Relaxed structures from a DFT study of Fe on B's site in BN (F-43m)

They can include metastable forms and reference structures, such as a clean host or a free molecule. Learned potentials proposed many of the starting structures, and made any amorphous part.

A periodic cell (B127FeN128, charge +1), relaxed in DD-r2SCAN (22.4% exact exchange):
256
Lattice="-7.1836 7.1836 7.1836 7.1836 -7.1836 7.1836 7.1836 7.1836 -7.1836" pbc="T T T"
B 7.18 5.347 -5.347
B 5.347 7.181 -5.347
N 4.488 4.489 -4.488
N 8.084 4.471 -4.471
N 6.284 6.284 -4.485
N 4.47 8.084 -4.471
B 3.591 3.591 -3.591
B 7.181 3.58 -3.579
B 5.382 5.382 -3.583
B 3.579 7.182 -3.579
N 4.492 2.695 -2.695
N 8.08 2.689 -2.689
N 2.695 4.493 -2.695
N 6.285 4.488 -2.691
N 4.488 6.285 -2.691
N 2.689 8.08 -2.689
B 3.605 1.8 -1.8
B 7.183 1.793 -1.793
B 10.766 1.801 -1.801
B 1.8 3.605 -1.8
B 5.389 3.592 -1.793
B 8.976 3.591 -1.794
B 3.592 5.39 -1.793
B 7.182 5.387 -1.793
B 1.793 7.183 -1.793
B 5.387 7.183 -1.793
B 3.591 8.977 -1.794
B 1.801 10.766 -1.801
N 0.994 0.994 -0.994
N 4.491 0.898 -0.898
N 8.081 0.897 -0.897
N 11.668 0.899 -0.899
N 2.712 2.713 -0.9
N 6.285 2.693 -0.897
N 9.874 2.696 -0.898
N 0.898 4.491 -0.898
N 4.494 4.494 -0.897
N 8.08 4.49 -0.898
N 2.693 6.286 -0.897
N 6.286 6.287 -0.897
N 0.897 8.081 -0.897
N 4.49 8.081 -0.898
N 2.695 9.875 -0.898
N 0.899 11.669 -0.899
Fe -0.001 0 0
B 3.601 0 0
B 7.183 0 0
B 10.766 0 0
B 1.836 1.836 0.003
B 5.39 1.797 0.001
B 8.976 1.797 -0.001
B -0.001 3.601 0
B 3.603 3.604 0.002
B 7.183 3.592 0
B 1.796 5.391 0.001
B 5.39 5.39 0.001
B -0.001 7.184 0
B 3.591 7.184 0
B 1.796 8.976 -0.001
B -0.001 10.766 0
N 4.491 -0.898 0.899
N 8.081 -0.897 0.897
N 11.668 -0.899 0.899
N 2.698 0.899 0.899
N 6.286 0.897 0.897
N 9.876 0.898 0.899
N 0.899 2.698 0.899
N 4.492 2.696 0.899
N 8.081 2.693 0.897
N -0.899 4.491 0.899
N 2.695 4.493 0.899
N 6.286 4.49 0.898
N 0.897 6.286 0.897
N 4.49 6.287 0.898
N -0.898 8.081 0.897
N 2.693 8.082 0.897
N 0.898 9.876 0.899
N -0.9 11.669 0.899
N 0.994 -0.994 0.994
N -0.995 0.994 0.994
B 3.605 -1.8 1.801
B 7.183 -1.793 1.793
B 10.766 -1.801 1.801
B 1.836 0.003 1.836
B 5.39 0.001 1.797
B 8.976 -0.001 1.797
B 0.002 1.836 1.836
B 3.6 1.801 1.801
B 7.184 1.793 1.793
B 10.762 1.8 1.801
B -1.801 3.605 1.801
B 1.801 3.601 1.801
B 5.39 3.591 1.794
B 8.977 3.592 1.793
B 0 5.391 1.797
B 3.591 5.39 1.794
B 7.184 5.387 1.793
B -1.794 7.183 1.793
B 1.793 7.184 1.793
B 5.387 7.184 1.793
B -0.001 8.976 1.797
B 3.592 8.978 1.793
B -1.802 10.766 1.801
B 1.8 10.762 1.801
N 4.493 -2.695 2.695
N 8.08 -2.689 2.689
N 2.712 -0.9 2.713
N 6.285 -0.897 2.694
N 9.874 -0.899 2.696
N 0.899 0.899 2.699
N 4.492 0.898 2.696
N 8.081 0.897 2.694
N -0.901 2.713 2.713
N 2.695 2.695 2.695
N 6.286 2.689 2.689
N 9.874 2.695 2.695
N -2.696 4.493 2.695
N 0.898 4.493 2.696
N 4.488 4.489 2.691
N 8.082 4.488 2.691
N -0.898 6.286 2.694
N 2.689 6.287 2.689
N 6.285 6.285 2.693
N -2.69 8.08 2.689
N 0.896 8.082 2.694
N 4.488 8.082 2.691
N -0.899 9.875 2.696
N 2.695 9.874 2.695
B 3.591 -3.591 3.592
B 7.181 -3.58 3.58
B 1.8 -1.8 3.605
B 5.389 -1.793 3.592
B 8.976 -1.794 3.591
B -0.001 0 3.601
B 3.603 0.002 3.604
B 7.183 0 3.592
B -1.801 1.8 3.605
B 1.801 1.801 3.601
B 5.39 1.794 3.591
B 8.977 1.793 3.592
B -3.592 3.591 3.592
B 0.001 3.604 3.604
B 3.592 3.592 3.592
B 7.185 3.58 3.58
B -1.794 5.39 3.592
B 1.793 5.39 3.591
B 5.383 5.383 3.579
B -3.58 7.182 3.58
B -0.001 7.184 3.592
B 3.579 7.185 3.58
B -1.795 8.977 3.591
B 1.793 8.978 3.592
N 4.488 -4.489 4.489
N 8.084 -4.471 4.471
N 2.695 -2.695 4.493
N 6.285 -2.691 4.488
N 0.898 -0.898 4.491
N 4.494 -0.897 4.495
N 8.08 -0.898 4.49
N -0.899 0.898 4.491
N 2.695 0.898 4.493
N 6.286 0.898 4.49
N -2.696 2.695 4.493
N 0.898 2.696 4.493
N 4.488 2.691 4.489
N 8.082 2.691 4.488
N -4.489 4.489 4.489
N -0.897 4.494 4.494
N 2.69 4.489 4.489
N 6.283 4.471 4.471
N -2.692 6.285 4.488
N 0.897 6.287 4.49
N 4.47 6.283 4.471
N -4.471 8.084 4.471
N -0.898 8.081 4.49
N 2.691 8.082 4.488
B 7.18 -5.347 5.348
B 7.186 5.347 5.348
B -5.348 7.181 5.348
B 5.347 7.186 5.348
B 5.382 -3.583 5.383
B 3.592 -1.793 5.39
B 7.182 -1.793 5.387
B 1.796 0.001 5.391
B 5.39 0.001 5.391
B 0 1.796 5.391
B 3.591 1.794 5.391
B 7.184 1.793 5.387
B -1.794 3.592 5.39
B 1.793 3.591 5.391
B 5.383 3.579 5.383
B -3.583 5.382 5.383
B 0 5.39 5.391
B 3.578 5.383 5.383
B -1.793 7.183 5.387
B 1.792 7.184 5.387
N 6.189 6.19 6.19
N 6.284 -4.485 6.285
N 4.488 -2.691 6.285
N 2.693 -0.897 6.286
N 6.286 -0.898 6.287
N 0.897 0.897 6.286
N 4.49 0.898 6.287
N -0.898 2.693 6.286
N 2.689 2.689 6.287
N 6.285 2.692 6.285
N -2.692 4.488 6.285
N 0.897 4.49 6.287
N 4.47 4.471 6.283
N -4.486 6.284 6.285
N -0.898 6.287 6.287
N 2.692 6.285 6.285
B 5.347 -5.347 7.181
B 3.579 -3.58 7.182
B 1.793 -1.793 7.183
B 5.387 -1.793 7.183
B -0.001 0 7.184
B 3.591 0 7.184
B -1.794 1.793 7.183
B 1.793 1.793 7.184
B 5.387 1.793 7.185
B -3.58 3.58 7.182
B -0.001 3.592 7.184
B 3.579 3.58 7.186
B -5.348 5.347 7.181
B 5.347 5.347 7.186
B -1.793 5.387 7.183
B 1.792 5.387 7.185
N 4.47 -4.471 8.084
N 2.689 -2.689 8.081
N 0.897 -0.897 8.081
N 4.49 -0.898 8.081
N -0.898 0.897 8.081
N 2.693 0.897 8.082
N -2.69 2.689 8.081
N 0.896 2.693 8.082
N 4.488 2.691 8.082
N -4.471 4.471 8.084
N -0.898 4.49 8.081
N 2.691 4.488 8.082
B 3.591 -1.794 8.977
B 1.796 -0.001 8.977
B -0.001 1.796 8.977
B 3.592 1.793 8.978
B -1.795 3.591 8.977
B 1.793 3.592 8.978
N 2.695 -0.898 9.875
N 0.898 0.898 9.876
N -0.899 2.696 9.875
N 2.695 2.695 9.874
B 1.801 -1.801 10.767
B -0.001 0 10.766
B -1.802 1.801 10.767
B 1.8 1.8 10.762
N 0.899 -0.899 11.669
N -0.9 0.899 11.669

A periodic cell (B127FeN128, net moment 5 μB), relaxed in DD-r2SCAN (22.4% exact exchange):
256
Lattice="-7.1836 7.1836 7.1836 7.1836 -7.1836 7.1836 7.1836 7.1836 -7.1836" pbc="T T T"
B 7.204 5.348 -5.347
B 5.347 7.205 -5.347
N 4.491 4.492 -4.492
N 8.086 4.456 -4.456
N 6.286 6.287 -4.484
N 4.455 8.088 -4.456
B 3.595 3.596 -3.596
B 7.186 3.577 -3.576
B 5.387 5.388 -3.589
B 3.576 7.187 -3.576
N 4.497 2.699 -2.699
N 8.081 2.684 -2.684
N 2.698 4.499 -2.699
N 6.287 4.489 -2.691
N 4.488 6.288 -2.691
N 2.683 8.082 -2.684
B 3.607 1.805 -1.805
B 7.183 1.792 -1.791
B 10.772 1.795 -1.795
B 1.804 3.608 -1.805
B 5.391 3.596 -1.795
B 8.978 3.588 -1.791
B 3.594 5.393 -1.795
B 7.183 5.388 -1.794
B 1.791 7.185 -1.792
B 5.386 7.185 -1.794
B 3.587 8.98 -1.791
B 1.794 10.773 -1.795
N 1.039 1.04 -1.04
N 4.492 0.9 -0.9
N 8.08 0.896 -0.896
N 11.667 0.897 -0.896
N 2.727 2.728 -0.904
N 6.286 2.694 -0.897
N 9.874 2.695 -0.896
N 0.899 4.493 -0.9
N 4.498 4.499 -0.898
N 8.08 4.49 -0.897
N 2.693 6.287 -0.897
N 6.286 6.288 -0.897
N 0.895 8.081 -0.896
N 4.489 8.081 -0.897
N 2.694 9.875 -0.896
N 0.895 11.668 -0.896
Fe -0.001 0 0
B 3.595 0 0
B 7.182 0 0
B 10.77 0 0
B 1.835 1.836 -0.021
B 5.388 1.796 0
B 8.977 1.796 0.001
B -0.001 3.596 0
B 3.606 3.607 -0.003
B 7.182 3.592 0
B 1.795 5.389 0
B 5.391 5.392 0
B -0.001 7.184 0
B 3.591 7.184 0
B 1.795 8.978 0.001
B -0.001 10.771 0
N 4.492 -0.9 0.901
N 8.08 -0.896 0.896
N 11.667 -0.897 0.897
N 2.698 0.897 0.897
N 6.285 0.896 0.896
N 9.873 0.9 0.901
N 0.895 2.699 0.897
N 4.491 2.695 0.896
N 8.079 2.694 0.898
N -0.901 4.493 0.901
N 2.694 4.493 0.896
N 6.285 4.49 0.897
N 0.895 6.286 0.896
N 4.489 6.286 0.897
N -0.897 8.081 0.896
N 2.693 8.081 0.898
N 0.899 9.874 0.901
N -0.898 11.668 0.897
N 1.039 -1.04 1.041
N -1.041 1.04 1.041
B 3.607 -1.805 1.806
B 7.183 -1.792 1.792
B 10.772 -1.795 1.796
B 1.835 -0.021 1.836
B 5.388 -0.001 1.797
B 8.977 0.001 1.797
B -0.022 1.836 1.836
B 3.593 1.795 1.796
B 7.182 1.792 1.792
B 10.758 1.805 1.806
B -1.807 3.608 1.806
B 1.794 3.594 1.796
B 5.387 3.588 1.792
B 8.974 3.596 1.796
B -0.002 5.389 1.797
B 3.587 5.388 1.792
B 7.182 5.387 1.795
B -1.793 7.185 1.792
B 1.791 7.183 1.792
B 5.386 7.183 1.795
B 0 8.978 1.797
B 3.594 8.975 1.796
B -1.797 10.773 1.796
B 1.804 10.759 1.806
N 4.497 -2.699 2.7
N 8.081 -2.684 2.685
N 2.727 -0.904 2.728
N 6.286 -0.897 2.694
N 9.874 -0.896 2.695
N 0.895 0.897 2.7
N 4.491 0.896 2.695
N 8.079 0.897 2.694
N -0.905 2.728 2.728
N 2.69 2.692 2.692
N 6.284 2.684 2.685
N 9.868 2.699 2.7
N -2.701 4.499 2.7
N 0.895 4.493 2.695
N 4.483 4.484 2.685
N 8.078 4.489 2.692
N -0.899 6.287 2.694
N 2.683 6.285 2.685
N 6.282 6.284 2.691
N -2.686 8.082 2.685
N 0.896 8.081 2.694
N 4.488 8.08 2.692
N -0.897 9.875 2.695
N 2.698 9.869 2.7
B 3.595 -3.596 3.597
B 7.186 -3.577 3.577
B 1.804 -1.805 3.609
B 5.391 -1.796 3.596
B 8.978 -1.791 3.589
B -0.001 0 3.597
B 3.606 -0.004 3.607
B 7.182 0 3.592
B -1.807 1.805 3.609
B 1.794 1.795 3.595
B 5.387 1.791 3.589
B 8.974 1.796 3.596
B -3.598 3.596 3.597
B -0.005 3.607 3.607
B 3.586 3.587 3.588
B 7.179 3.577 3.577
B -1.797 5.393 3.596
B 1.79 5.388 3.589
B 5.377 5.378 3.576
B -3.578 7.187 3.577
B -0.001 7.184 3.592
B 3.576 7.18 3.577
B -1.792 8.98 3.589
B 1.795 8.975 3.596
N 4.491 -4.492 4.493
N 8.086 -4.456 4.456
N 2.698 -2.699 4.499
N 6.287 -2.691 4.489
N 0.899 -0.9 4.493
N 4.498 -0.898 4.5
N 8.08 -0.897 4.49
N -0.901 0.9 4.493
N 2.694 0.896 4.493
N 6.285 0.897 4.49
N -2.701 2.699 4.499
N 0.895 2.695 4.493
N 4.483 2.685 4.485
N 8.078 2.691 4.489
N -4.493 4.492 4.493
N -0.899 4.499 4.5
N 2.684 4.484 4.485
N 6.279 4.456 4.456
N -2.692 6.288 4.489
N 0.896 6.286 4.49
N 4.455 6.28 4.456
N -4.457 8.088 4.456
N -0.898 8.081 4.49
N 2.69 8.08 4.489
B 7.204 -5.348 5.348
B 7.161 5.348 5.348
B -5.349 7.205 5.348
B 5.347 7.163 5.348
B 5.387 -3.589 5.389
B 3.594 -1.796 5.393
B 7.183 -1.794 5.388
B 1.795 -0.001 5.39
B 5.391 -0.001 5.392
B -0.002 1.796 5.39
B 3.587 1.791 5.388
B 7.182 1.794 5.388
B -1.797 3.596 5.393
B 1.79 3.588 5.388
B 5.377 3.576 5.379
B -3.59 5.388 5.389
B -0.002 5.392 5.392
B 3.574 5.378 5.379
B -1.795 7.185 5.388
B 1.793 7.183 5.388
N 6.142 6.144 6.144
N 6.286 -4.485 6.288
N 4.488 -2.691 6.288
N 2.693 -0.897 6.287
N 6.286 -0.898 6.288
N 0.895 0.896 6.287
N 4.489 0.897 6.287
N -0.899 2.694 6.287
N 2.683 2.685 6.286
N 6.282 2.691 6.284
N -2.692 4.489 6.288
N 0.896 4.49 6.287
N 4.455 4.456 6.28
N -4.486 6.287 6.288
N -0.899 6.288 6.288
N 2.69 6.284 6.284
B 5.347 -5.348 7.205
B 3.576 -3.577 7.188
B 1.791 -1.792 7.185
B 5.386 -1.794 7.185
B -0.001 0 7.184
B 3.591 0 7.184
B -1.793 1.792 7.185
B 1.791 1.792 7.183
B 5.386 1.794 7.183
B -3.578 3.577 7.188
B -0.001 3.592 7.184
B 3.576 3.577 7.18
B -5.349 5.348 7.205
B 5.347 5.348 7.163
B -1.795 5.387 7.185
B 1.793 5.387 7.183
N 4.455 -4.456 8.088
N 2.683 -2.684 8.082
N 0.895 -0.896 8.082
N 4.489 -0.897 8.081
N -0.897 0.896 8.082
N 2.693 0.897 8.081
N -2.686 2.684 8.082
N 0.896 2.694 8.081
N 4.488 2.691 8.08
N -4.457 4.456 8.088
N -0.898 4.49 8.081
N 2.69 4.489 8.08
B 3.587 -1.791 8.98
B 1.795 0.001 8.978
B 0 1.796 8.978
B 3.594 1.796 8.975
B -1.792 3.588 8.98
B 1.795 3.596 8.975
N 2.694 -0.896 9.875
N 0.899 0.9 9.875
N -0.897 2.695 9.875
N 2.698 2.699 9.869
B 1.794 -1.795 10.773
B -0.001 0 10.771
B -1.797 1.795 10.773
B 1.804 1.805 10.76
N 0.895 -0.897 11.669
N -0.898 0.897 11.669

A periodic cell (B127FeN128, charge -1, net moment 4 μB), relaxed in DD-r2SCAN (22.4% exact exchange):
256
Lattice="-7.1836 7.1836 7.1836 7.1836 -7.1836 7.1836 7.1836 7.1836 -7.1836" pbc="T T T"
B 7.218 5.357 -5.354
B 5.356 7.219 -5.354
N 4.494 4.495 -4.494
N 6.287 6.288 -4.48
N 8.089 4.449 -4.447
N 4.448 8.09 -4.446
B 3.599 3.6 -3.6
B 7.19 3.577 -3.575
B 5.392 5.393 -3.593
B 3.576 7.191 -3.575
N 4.5 2.702 -2.702
N 8.082 2.681 -2.681
N 2.701 4.501 -2.702
N 6.288 4.489 -2.69
N 4.488 6.289 -2.69
N 2.68 8.083 -2.681
B 3.605 1.807 -1.808
B 7.185 1.791 -1.791
B 10.779 1.789 -1.789
B 5.392 3.597 -1.797
B 8.982 3.585 -1.788
B 3.596 5.394 -1.797
B 7.185 5.387 -1.795
B 1.79 7.186 -1.791
B 5.386 7.186 -1.795
B 3.584 8.983 -1.788
B 1.788 10.78 -1.789
N 4.492 0.901 -0.901
N 8.08 0.895 -0.895
N 11.669 0.893 -0.894
N 2.73 2.731 -0.907
N 6.286 2.693 -0.897
N 9.875 2.693 -0.893
N 0.9 4.493 -0.901
N 4.499 4.5 -0.899
N 8.081 4.489 -0.895
N 2.692 6.287 -0.897
N 6.287 6.288 -0.897
N 0.894 8.082 -0.895
N 4.488 8.082 -0.895
N 2.692 9.876 -0.893
Fe -0.001 0 0.001
B 3.587 0 0
B 7.182 0 0
B 10.778 0 0
B 1.819 1.82 -0.035
B 5.386 1.795 -0.002
B 8.979 1.795 0.003
B -0.001 3.588 0
B 3.603 3.604 -0.007
B 7.182 3.591 0
B 1.794 5.387 -0.002
B 5.39 5.391 -0.002
B -0.001 7.184 0
B 3.59 7.184 0
B 1.794 8.981 0.003
B -0.001 10.779 0
N 4.492 -0.901 0.902
N 8.08 -0.895 0.896
N 11.669 -0.893 0.895
N 2.696 0.893 0.895
N 6.284 0.895 0.896
N 9.873 0.901 0.902
N 0.892 2.697 0.895
N 4.49 2.693 0.894
N 8.079 2.693 0.898
N -0.902 4.493 0.902
N 2.692 4.491 0.894
N 6.284 4.489 0.896
N 0.894 6.286 0.896
N 4.488 6.285 0.896
N -0.896 8.082 0.896
N 2.692 8.08 0.898
N 0.9 9.874 0.902
N -0.894 11.67 0.895
N 1.05 -1.051 1.064
N -1.052 1.051 1.064
B 3.605 -1.807 1.809
B 7.185 -1.791 1.792
B 10.779 -1.789 1.79
B 1.825 -0.035 1.83
B 5.386 -0.002 1.796
B 8.979 0.002 1.796
B -0.036 1.826 1.83
B 3.586 1.789 1.79
B 7.18 1.791 1.792
B 10.76 1.807 1.809
B -1.808 3.606 1.809
B 1.788 3.587 1.79
B 5.383 3.585 1.789
B 8.972 3.597 1.798
B -0.004 5.387 1.796
B 3.584 5.385 1.789
B 7.18 5.387 1.796
B -1.792 7.186 1.792
B 1.79 7.182 1.792
B 5.386 7.181 1.796
B 0.001 8.98 1.796
B 3.596 8.974 1.798
B -1.791 10.78 1.79
B 1.806 10.761 1.809
N 4.5 -2.702 2.703
N 8.082 -2.681 2.682
N 2.734 -0.907 2.737
N 6.286 -0.898 2.695
N 9.874 -0.894 2.695
N 0.894 0.895 2.704
N 4.49 0.894 2.695
N 8.079 0.898 2.695
N -0.908 2.735 2.737
N 2.687 2.688 2.69
N 6.283 2.681 2.682
N 9.865 2.702 2.703
N -2.703 4.501 2.703
N 0.893 4.492 2.695
N 4.48 4.481 2.681
N 8.077 4.489 2.691
N -0.899 6.287 2.695
N 2.68 6.284 2.682
N 6.281 6.282 2.689
N -2.683 8.083 2.682
N 0.897 8.08 2.695
N 4.488 8.078 2.691
N -0.895 9.876 2.695
N 2.701 9.866 2.703
B 3.599 -3.6 3.601
B 7.19 -3.577 3.576
B 1.807 -1.808 3.609
B 5.393 -1.799 3.598
B 8.981 -1.789 3.586
B -0.001 0 3.593
B 3.606 -0.007 3.608
B 7.182 0 3.592
B -1.809 1.808 3.609
B 1.789 1.79 3.591
B 5.384 1.789 3.586
B 8.972 1.799 3.598
B -3.601 3.6 3.601
B -0.009 3.607 3.608
B 3.582 3.584 3.584
B 7.175 3.577 3.576
B -1.8 5.394 3.598
B 1.788 5.385 3.586
B 5.374 5.375 3.575
B -0.001 7.184 3.592
B 3.576 7.176 3.576
B -1.791 8.982 3.586
B 1.797 8.973 3.598
N 6.276 4.449 4.447
N 4.448 6.277 4.447
N 4.494 -4.495 4.495
N 2.701 -2.703 4.503
N 6.289 -2.692 4.49
N 0.9 -0.902 4.496
N 4.501 -0.9 4.503
N 8.08 -0.896 4.49
N -0.903 0.902 4.496
N 2.693 0.894 4.494
N 6.285 0.896 4.49
N -2.704 2.703 4.503
N 0.893 2.695 4.494
N 4.481 2.682 4.482
N 8.076 2.692 4.49
N -4.496 4.495 4.495
N -0.901 4.502 4.503
N 2.681 4.482 4.482
N -2.693 6.29 4.49
N 0.895 6.286 4.49
N -0.898 8.081 4.49
N 2.691 8.078 4.49
B 5.393 -3.597 5.394
B 8.989 -3.578 5.375
B 3.597 -1.799 5.395
B 7.185 -1.797 5.388
B 1.795 -0.002 5.389
B 5.391 -0.002 5.393
B -0.004 1.796 5.389
B 3.586 1.79 5.386
B 7.18 1.797 5.388
B -1.8 3.598 5.395
B 1.789 3.587 5.386
B 5.376 3.578 5.375
B -3.598 5.394 5.394
B -0.003 5.393 5.393
B 3.577 5.377 5.375
B 7.147 5.358 5.355
B 5.356 7.149 5.355
B -1.798 7.186 5.388
B 1.796 7.181 5.388
N 6.132 6.133 6.121
N 6.289 -4.487 6.289
N 4.49 -2.693 6.29
N 2.694 -0.898 6.288
N 6.287 -0.898 6.289
N 0.895 0.896 6.287
N 4.489 0.897 6.286
N -0.899 2.695 6.288
N 2.682 2.683 6.285
N 6.282 2.691 6.283
N -2.694 4.491 6.29
N 0.895 4.49 6.286
N 4.452 4.453 6.277
N 8.076 4.487 6.289
N -4.488 6.29 6.289
N -0.899 6.289 6.289
N 2.69 6.283 6.283
B 5.362 5.364 7.148
B 5.362 -5.364 7.22
B 3.578 -3.579 7.192
B 1.791 -1.792 7.186
B 5.387 -1.797 7.187
B -0.001 0 7.184
B 3.591 0 7.184
B -1.794 1.792 7.186
B 1.791 1.792 7.182
B 5.387 1.797 7.182
B -3.581 3.579 7.192
B -0.001 3.593 7.184
B 3.578 3.58 7.176
B -5.365 5.364 7.22
B -1.798 5.389 7.187
B 1.796 5.389 7.182
N 4.452 -4.453 8.091
N 2.682 -2.683 8.083
N 0.895 -0.896 8.081
N 4.489 -0.897 8.082
N -0.897 0.896 8.081
N 2.694 0.898 8.08
N -2.685 2.683 8.083
N 0.897 2.695 8.08
N 4.49 2.693 8.078
N -4.454 4.453 8.091
N -0.898 4.49 8.082
N 2.691 4.491 8.078
B 3.586 -1.79 8.982
B 1.795 0.002 8.979
B 0.001 1.796 8.979
B 3.597 1.799 8.973
B -1.791 3.587 8.982
B 1.798 3.598 8.973
N 2.693 -0.894 9.874
N 0.9 0.902 9.872
N -0.896 2.695 9.874
N 2.701 2.703 9.865
B 1.789 -1.79 10.778
B -0.001 0 10.775
B 3.606 0.007 10.76
B -1.791 1.79 10.778
B 1.807 1.808 10.759
N 2.734 0.907 11.631
N 0.905 2.735 11.631
N 0.894 -0.895 11.665
N -0.897 0.895 11.665
B 1.825 0.035 12.538
B 0.034 1.826 12.538
N 1.05 1.051 13.304
